Relaxed point defects in Rb3K3Sn2O3I4 (P-3m1)

Each is one defect in a periodic cell, named by the atoms that it adds and removes. Nearby atoms may have rearranged, and its site needn't be the most stable one. Unless it was free, the lattice is the bulk crystal's, which may come from another functional.

Te in place of one I atom (I15K12O12Rb12Sn8Te, atomic moments summing to 0.6 μB), relaxed in r2SCAN+rVV10:
60
Lattice="12.1321 0 0 6.0661 10.5067 0 0 0 14.7543" pbc="T T T"
Rb 6.063 -0.001 0.005
Rb 3.034 5.246 0.003
Rb 9.093 5.247 0.004
O 10.606 7.876 0.001
Rb 6.062 10.502 0.011
Sn 6.068 3.498 1.062
Sn 12.128 3.477 1.058
Sn 9.08 8.76 1.06
Sn 15.174 8.755 1.056
Rb 3.02 1.738 2.494
Rb 9.109 1.733 2.49
Rb 6.058 7.024 2.489
Rb 12.136 7.005 2.49
Te 0.016 0.016 3.654
I 15.161 5.249 3.676
I 9.104 5.257 3.676
I 12.133 10.499 3.673
K 9.027 8.816 4.949
K 15.267 8.816 4.936
K 12.147 3.409 4.953
K 6.069 3.506 4.986
I 3.115 1.799 6.229
I 9.035 1.795 6.202
I 6.072 6.94 6.198
I 12.134 7.005 6.186
K 0.002 0.002 7.262
K 9.113 5.262 7.361
K 15.158 5.264 7.362
K 12.138 10.494 7.364
I 12.134 3.478 8.559
I 9.087 8.76 8.557
I 15.184 8.767 8.554
I 6.071 3.508 8.652
K 12.13 7.001 9.739
K 3.027 1.745 9.777
K 9.109 1.745 9.765
K 6.07 7.011 9.764
I 9.116 5.261 11.073
I 15.144 5.266 11.069
I 6.067 10.503 11.064
I 12.133 10.485 11.068
Rb 6.061 3.5 12.29
Rb 12.133 3.481 12.286
Rb 9.086 8.757 12.287
Rb 15.173 8.76 12.283
Sn 3.035 1.749 13.687
Sn 9.094 1.745 13.685
Sn 6.064 6.996 13.686
Sn 12.125 6.997 13.71
O 1.516 2.625 14.744
O 7.575 2.639 14.723
O 10.612 2.627 14.737
O 6.048 5.248 14.75
O 12.133 5.235 14.742
O 7.585 7.863 14.746
O 13.65 7.878 14.74
O 16.67 7.881 14.721
O 9.101 10.494 14.73
O 4.553 2.62 14.75
O 15.142 10.505 14.752

Te in place of one I atom (I15K12O12Rb12Sn8Te, charge +1), relaxed in r2SCAN+rVV10:
60
Lattice="12.1321 0 0 6.0661 10.5067 0 0 0 14.7543" pbc="T T T"
Rb 6.065 0.074 0.038
O 12.133 5.347 0.049
Sn 6.067 3.594 1.021
Sn 9.084 8.842 1.044
Sn 15.181 8.841 1.039
Sn 12.131 3.56 1.061
Rb 3.062 1.828 2.409
Rb 9.068 1.829 2.404
Rb 6.066 7.025 2.399
Rb 12.134 7.055 2.408
I 6.064 10.497 3.567
I 9.211 5.392 3.774
I 15.052 5.389 3.772
I 12.128 10.38 3.821
K 12.128 3.258 4.696
K 8.981 8.881 4.833
K 15.274 8.881 4.83
K 6.06 3.515 4.87
I 3.023 1.832 6.11
I 9.096 1.833 6.101
I 6.061 7.036 6.115
K 6.062 10.359 7.146
K 6.063 0.174 7.357
K 3.334 5.256 7.366
K 8.785 5.259 7.364
I 12.126 5.091 7.479
I 9.316 8.715 8.366
I 14.941 8.717 8.359
I 6.063 3.515 8.556
Te 12.13 2.637 9.053
K 3.224 1.745 9.775
K 8.907 1.748 9.77
K 6.067 7.043 9.786
K 12.132 7.235 10.057
I 12.131 0.065 10.851
I 9.086 5.342 11.004
I 15.174 5.348 10.999
I 6.065 0.078 11.105
Rb 6.064 3.587 12.274
Rb 9.104 8.825 12.279
Rb 15.158 8.827 12.276
Rb 12.131 3.668 12.369
Sn 9.098 1.835 13.65
Sn 6.068 7.098 13.637
Sn 3.034 1.835 13.653
Sn 12.131 7.082 13.698
O 3.025 0.077 14.711
O 9.106 0.078 14.711
Rb 12.132 0.089 14.653
O 4.549 2.694 14.745
O 7.581 2.696 14.739
O 10.608 2.71 14.735
O 13.654 2.708 14.737
O 6.063 5.33 14.683
Rb 9.102 5.337 14.744
Rb 15.162 5.337 14.74
O 7.583 7.953 14.716
O 10.613 7.969 14.742
O 13.651 7.97 14.738
O 16.68 7.957 14.706

Te in place of one I atom (I35K27O27Rb27Sn18Te, charge -1), relaxed in r2SCAN+rVV10:
135
Lattice="9.0991 -5.2534 -14.7543 0 10.5067 -14.7543 9.0991 5.2534 14.7543" pbc="T T T"
I 9.099 5.253 -25.804
I 5.955 6.944 -23.395
I 12.242 6.943 -23.395
I 9.099 1.745 -23.328
K 9.099 5.417 -22.09
K 6.217 7.094 -19.775
K 11.983 7.094 -19.774
K 9.099 1.773 -19.727
I 9.099 5.159 -18.4
Rb 9.1 8.76 -17.289
Rb 9.1 -1.751 -17.201
Rb 6.057 3.508 -17.22
Rb 12.142 3.508 -17.22
Rb 3.031 8.745 -17.219
Rb 15.167 8.745 -17.219
Sn 9.099 1.747 -15.838
Sn 6.064 7.004 -15.848
Sn 12.134 7.004 -15.848
O 7.584 -2.625 -14.753
O 10.614 -2.625 -14.753
Rb 6.068 -0.001 -14.757
O 9.099 -0.001 -14.755
O 7.581 2.625 -14.767
O 10.617 2.625 -14.767
Rb 3.035 5.255 -14.763
O 6.063 5.253 -14.766
Rb 9.099 5.256 -14.76
O 12.136 5.254 -14.766
O 4.547 7.878 -14.766
O 7.579 7.879 -14.779
O 10.619 7.879 -14.779
O 13.651 7.877 -14.766
Sn 9.099 -1.75 -13.675
Sn 6.069 3.504 -13.694
Sn 12.129 3.504 -13.695
Sn 3.035 8.758 -13.694
Sn 9.099 8.757 -13.716
Sn 15.163 8.758 -13.694
Rb 9.099 1.752 -12.312
Rb 6.067 7.005 -12.324
Rb 12.132 7.005 -12.323
I 3.035 5.255 -11.061
I 9.1 5.304 -11.081
I 15.164 5.255 -11.061
I 6.107 10.484 -11.076
I 12.093 10.485 -11.076
I 6.061 0.002 -11.045
I 12.137 0.003 -11.046
K 6.07 3.49 -9.789
K 12.128 3.491 -9.789
K 3.023 8.766 -9.786
K 9.099 8.756 -9.81
K 15.175 8.766 -9.786
K 9.1 -1.743 -9.675
I 3.026 1.756 -8.573
I 15.171 1.757 -8.573
I 9.099 1.885 -8.645
I 6.068 7.006 -8.578
I 12.13 7.008 -8.579
I 9.099 12.259 -8.581
K 9.099 5.242 -7.371
K 3.034 5.254 -7.378
K 15.164 5.254 -7.378
K 6.054 10.513 -7.368
K 12.144 10.513 -7.368
K 6.198 -0.075 -7.332
K 12.002 -0.073 -7.331
Te 9.1 -1.744 -6.215
I 6.056 3.51 -6.196
I 12.144 3.511 -6.197
I 3.035 8.74 -6.193
I 15.165 8.74 -6.193
I 9.1 8.755 -6.205
K 9.1 1.584 -5.023
K 3.05 1.741 -4.972
K 15.15 1.742 -4.971
K 6.063 7.003 -4.97
K 12.136 7.003 -4.97
K 9.1 12.261 -4.97
I 3.029 5.251 -3.711
I 9.099 5.266 -3.721
I 15.169 5.251 -3.712
I 6.076 10.502 -3.719
I 12.122 10.502 -3.72
I 5.977 0.051 -3.639
I 12.22 0.051 -3.639
Rb 6.075 3.51 -2.465
Rb 12.124 3.51 -2.464
Rb 9.099 8.756 -2.461
Sn 3.029 1.754 -1.082
Sn 9.099 1.755 -1.094
Sn 15.169 1.754 -1.082
Sn 6.066 7.005 -1.081
Sn 12.132 7.005 -1.081
Sn 9.099 12.258 -1.08
Rb 0 0.003 -0.002
O 3.03 0.001 -0.011
Rb 6.067 0 -0.002
O 9.099 0.005 -0.025
Rb 12.131 0 -0.002
O 15.168 0.001 -0.011
O 4.548 2.63 -0.011
O 7.584 2.631 -0.011
O 10.614 2.631 -0.011
O 13.651 2.63 -0.011
Rb 3.031 5.253 -0.003
O 6.067 5.256 -0.007
Rb 9.099 5.252 -0.009
O 12.132 5.256 -0.007
O 4.551 7.88 -0.008
O 7.583 7.881 -0.008
O 10.615 7.881 -0.008
O 13.647 7.88 -0.008
Rb 6.064 10.508 -0.009
O 9.099 10.506 -0.007
O 7.584 13.132 -0.007
O 10.614 13.132 -0.007
Sn 6.066 3.5 1.061
Sn 12.133 3.5 1.061
Sn 9.099 8.756 1.065
Rb 3.033 1.75 2.445
Rb 9.099 1.751 2.431
Rb 15.165 1.75 2.445
Rb 6.062 7.002 2.445
Rb 12.136 7.002 2.446
Rb 9.099 12.264 2.446
I 9.099 5.252 3.695
K 6.052 3.504 4.967
K 12.146 3.504 4.967
K 9.099 8.756 4.964
K 9.099 5.252 7.376
I 6.078 3.506 8.559
I 12.121 3.506 8.559
I 9.1 8.757 8.566
I 9.099 5.257 11.044
